Relaxed structures: P63/mmc SrCuAs(10-10) on I4/mmm Rb2HgO2(001)

1 cell of SrCuAs(10-10) on 2 of Rb2HgO2(001), with [1-210] along [010]; the film is strained by −3.6% and −4.0% in the plane and +1.9% along its normal. The learned potential PET-MAD placed the film on the substrate, for up to three pairs of terminations. DFT then relaxed up to 6 Å on each side of the interface, with the rest of the substrate held and the rest of the film rigid, and the same atoms of each slab alone.

The interface (12 As, 12 Cu, 6 Hg, 12 O, 12 Rb and 12 Sr atoms), relaxed in r2SCAN+rVV10:
66
Lattice="4.0872 0 0 0 8.1744 0 0 0 57.6" pbc="T T F"
Rb 2.05 2.052 6.81
Rb 2.05 6.139 6.81
O 0.009 0.011 7.311
O 0.009 4.098 7.311
Hg 0.004 0.006 9.28
Hg 0.004 4.093 9.28
O 0 0 11.249
O 0 4.087 11.249
Rb 2.044 2.044 11.651
Rb 2.044 6.131 11.651
Rb 0 0 14.01
Rb 0 4.087 14.01
O 2.044 2.044 14.412
O 2.044 6.131 14.412
Hg 2.044 2.044 16.396
Hg 2.044 6.131 16.396
O 2.044 2.044 18.38
O 2.044 6.131 18.38
Rb 0 0 18.783
Rb 0 4.087 18.783
Rb 2.044 2.044 21.141
Rb 2.044 6.131 21.141
O 0.002 4.087 21.488
O 0.005 0 21.614
Hg 4.077 4.09 23.455
Hg 4.078 0.004 23.58
O 4.063 4.094 25.413
O 4.046 0.01 25.565
Rb 2.021 2.148 25.885
Rb 2.022 6.038 25.879
Cu 4.072 0.001 27.521
As 2.027 8.173 28.696
Sr 4.07 2.026 29.949
Sr 4.07 6.144 29.947
As 2.026 4.086 31.154
Cu 2.026 8.172 31.155
Cu 4.07 4.086 32.433
As 4.07 8.172 32.42
Sr 2.026 2.043 33.662
Sr 2.026 6.127 33.663
As 4.07 4.085 34.902
Cu 4.07 8.173 34.893
Cu 2.026 4.085 36.166
As 2.026 8.172 36.157
Sr 4.07 2.044 37.4
Sr 4.069 6.127 37.403
As 2.026 4.085 38.645
Cu 2.026 8.173 38.636
Cu 4.07 4.085 39.909
As 4.07 8.172 39.9
Sr 2.026 2.044 41.143
Sr 2.025 6.127 41.146
As 4.07 4.085 42.388
Cu 4.07 8.173 42.379
As 2.026 8.172 43.642
Cu 2.026 4.085 43.652
Sr 4.07 2.044 44.886
Sr 4.069 6.127 44.889
Cu 2.027 0.001 46.104
As 2.025 4.083 46.15
Cu 4.069 4.084 47.399
As 4.072 8.172 47.39
Sr 2.031 2.004 48.598
Sr 2.026 6.165 48.595
As 4.07 4.08 49.869
Cu 2.027 4.084 50.803

The strained slab of P63/mmc SrCuAs(10-10) alone (12 As, 12 Cu and 12 Sr atoms), relaxed in r2SCAN+rVV10:
36
Lattice="4.0872 0 0 0 8.1744 0 0 0 38.4" pbc="T T F"
Cu 4.067 -0.001 7.681
As 2.023 8.173 8.601
Sr 4.066 2.073 9.865
Sr 4.067 6.098 9.863
As 2.023 4.086 11.098
Cu 2.023 8.172 11.064
As 4.067 8.172 12.32
Cu 4.067 4.087 12.368
Sr 2.023 2.041 13.58
Sr 2.024 6.13 13.581
As 4.067 4.085 14.821
Cu 4.067 8.173 14.812
Cu 2.024 4.086 16.084
As 2.024 8.173 16.075
Sr 4.067 2.044 17.319
Sr 4.066 6.128 17.321
As 2.024 4.085 18.564
Cu 2.023 8.173 18.555
Cu 4.067 4.086 19.827
As 4.067 8.173 19.818
Sr 2.024 2.044 21.061
Sr 2.023 6.128 21.064
As 4.067 4.085 22.307
Cu 4.067 8.173 22.298
Cu 2.024 4.086 23.57
As 2.024 8.173 23.561
Sr 4.067 2.044 24.804
Sr 4.066 6.128 24.807
Cu 2.025 0.001 26.023
As 2.022 4.084 26.069
Cu 4.066 4.085 27.318
As 4.069 8.172 27.309
Sr 2.029 2.005 28.516
Sr 2.023 6.166 28.513
As 4.068 4.08 29.788
Cu 2.025 4.085 30.722
